Relaxed surfaces of CaZr2Ir2 (I4/mmm)

Miller indices refer to the conventional cell with roughly a = 4.5 Å, c = 11.1 Å. A slab's termination, or an adsorbate's site, needn't be the most stable one. Unless it was free, the lattice is the bulk crystal's, which may come from another functional.

A (001) slab (6 Ca, 12 Ir and 12 Zr atoms), relaxed in r2SCAN:
30
Lattice="4.5114 0 0 0 9.0229 0 0 0 31.5416" pbc="T T F"
Ca 0 0.006 7.656
Ir 2.256 2.102 8.891
Ir 2.256 6.913 8.883
Zr 2.256 4.507 10.116
Zr 0 2.236 10.283
Zr 0 6.778 10.271
Zr 2.256 9.017 10.352
Ir 0 4.51 11.663
Ir 0 9.015 11.798
Ca 2.256 2.31 13.023
Ca 2.256 6.703 13.024
Ir 0 0.013 14.327
Ir 0 4.501 14.269
Zr 2.256 0.007 15.786
Zr 0 2.264 15.779
Zr 2.256 4.504 15.762
Zr 0 6.76 15.756
Ir 2.256 6.754 17.215
Ir 2.256 2.266 17.272
Ca 0 0.064 18.517
Ca 0 4.457 18.519
Ir 2.256 6.775 19.743
Ir 2.256 2.257 19.879
Zr 0 6.773 21.19
Zr 2.256 4.532 21.259
Zr 2.256 9.012 21.27
Zr 0 2.26 21.425
Ir 0 4.665 22.65
Ir 0 8.877 22.659
Ca 2.256 6.761 23.885

A (001) slab (3 Ca, 6 Ir and 6 Zr atoms), relaxed in r2SCAN with the first 7 atoms held:
15
Lattice="4.5114 0 0 0 4.5114 0 0 0 30.2625" pbc="T T F"
Ir 0 0 11.738
Ca 2.256 2.256 13.017
Ir 0 0 14.296
Zr 2.256 0 15.771
Zr 0 2.256 15.771
Ir 2.256 2.256 17.245
Ca 0 0 18.524
Ca 0 0 7.638
Ir 2.256 2.256 8.845
Zr 2.256 0 10.27
Zr 0 2.256 10.27
Ir 2.256 2.256 19.805
Zr 2.256 0 21.29
Zr 0 2.256 21.29
Ir 0 0 22.608

A (103) slab (5 Ca, 10 Ir and 10 Zr atoms), relaxed in r2SCAN:
25
Lattice="4.5114 0 0 -2.2557 8.7249 0 0 0 27.8344" pbc="T T F"
Zr 2.256 1.728 7.463
Ir 0 7.907 7.936
Ca 2.256 5.065 8.333
Ir 0 2.604 8.644
Zr 0 0.018 8.967
Zr 0 6.958 10.387
Ir 0 4.273 10.609
Ca 2.256 1.742 11.025
Ir 2.256 7.885 11.531
Zr 2.256 5.203 11.785
Zr 0 3.455 13.195
Ir 0 0.784 13.498
Ca 0 6.952 13.917
Ir 2.256 4.396 14.336
Zr 2.256 1.725 14.64
Zr 2.256 8.702 16.05
Ir 2.256 6.02 16.304
Ca 0 3.438 16.809
Ir 2.256 0.907 17.225
Zr 0 6.947 17.448
Zr 2.256 5.162 18.867
Ir 2.256 2.576 19.191
Ca 0 0.115 19.502
Ir 0 5.998 19.898
Zr 0 3.452 20.371

A (101) slab (8 Ca, 16 Ir and 16 Zr atoms), relaxed in r2SCAN:
40
Lattice="4.5114 0 0 0 11.9025 0 0 0 31.7192" pbc="T T F"
Ca 0 11.655 7.946
Zr 0 8.372 8.535
Zr 2.256 2.709 8.573
Ir 2.256 9.782 9.144
Ir 0 3.918 9.311
Ir 2.256 0.42 9.921
Ir 0 6.336 10.155
Zr 0 1.754 10.628
Zr 2.256 7.661 10.657
Ca 0 10.181 11.597
Ca 2.256 4.256 11.7
Zr 2.256 0.812 12.687
Zr 0 6.83 12.772
Ir 0 2.186 13.29
Ir 2.256 8.175 13.315
Ir 2.256 10.54 14.25
Ir 0 4.567 14.259
Zr 2.256 5.941 14.829
Zr 0 11.88 14.799
Ca 2.256 2.521 15.812
Ca 0 8.493 15.907
Zr 0 5.073 16.89
Zr 2.256 11.037 16.92
Ir 0 0.474 17.469
Ir 2.256 6.447 17.461
Ir 0 2.839 18.404
Ir 2.256 8.828 18.429
Zr 2.256 4.184 18.947
Zr 0 10.201 19.032
Ca 0 6.758 20.019
Ca 2.256 0.832 20.122
Zr 0 3.353 21.062
Zr 2.256 9.259 21.091
Ir 2.256 4.678 21.564
Ir 0 10.594 21.798
Ir 2.256 7.096 22.408
Ir 0 1.232 22.575
Zr 0 8.305 23.146
Zr 2.256 2.642 23.184
Ca 2.256 11.261 23.773

A (105) slab (12 Ca, 24 Ir and 24 Zr atoms), relaxed in r2SCAN:
60
Lattice="4.5114 0 0 0 25.1026 0 0 0 26.897" pbc="T T F"
Ir 0 15.449 7.736
Ca 0 25.089 7.819
Ir 2.256 2.569 7.96
Zr 2.256 5.173 7.955
Zr 0 17.971 7.97
Zr 2.256 15.908 8.96
Zr 0 3.237 9.141
Ir 0 5.821 9.286
Ir 2.256 18.489 9.339
Ca 2.256 8.221 9.511
Ca 0 21.026 9.588
Ir 0 11.03 9.66
Zr 0 13.735 9.796
Ir 2.256 23.694 9.825
Zr 2.256 1.199 10.172
Zr 2.256 11.679 10.823
Zr 0 24.28 11.134
Ir 2.256 14.357 11.171
Ca 0 17.03 11.365
Ir 0 1.846 11.469
Ca 2.256 4.479 11.479
Ir 0 6.98 11.601
Ir 2.256 19.624 11.625
Zr 0 9.666 11.883
Zr 2.256 22.269 12.085
Zr 2.256 7.668 12.939
Zr 0 20.232 12.988
Ir 2.256 10.355 13.165
Ca 0 12.943 13.25
Ir 0 22.9 13.43
Ir 2.256 15.533 13.467
Ca 2.256 0.387 13.647
Ir 0 2.975 13.732
Zr 2.256 18.2 13.909
Zr 0 5.662 13.958
Zr 0 16.164 14.812
Zr 2.256 3.665 15.014
Ir 2.256 6.35 15.296
Ir 0 18.809 15.272
Ca 0 8.851 15.418
Ir 2.256 11.485 15.429
Ca 2.256 21.403 15.532
Ir 0 24.076 15.726
Zr 2.256 14.153 15.764
Zr 0 1.651 16.074
Zr 0 12.131 16.725
Ir 0 14.739 17.072
Zr 2.256 24.697 17.101
Ir 2.256 2.3 17.237
Ca 2.256 17.407 17.309
Ca 0 5.109 17.386
Ir 2.256 7.51 17.611
Ir 0 19.944 17.558
Zr 2.256 10.093 17.756
Zr 0 22.525 17.937
Zr 0 8.157 18.942
Ir 0 10.761 18.937
Zr 2.256 20.462 18.927
Ca 2.256 13.344 19.078
Ir 2.256 22.984 19.161
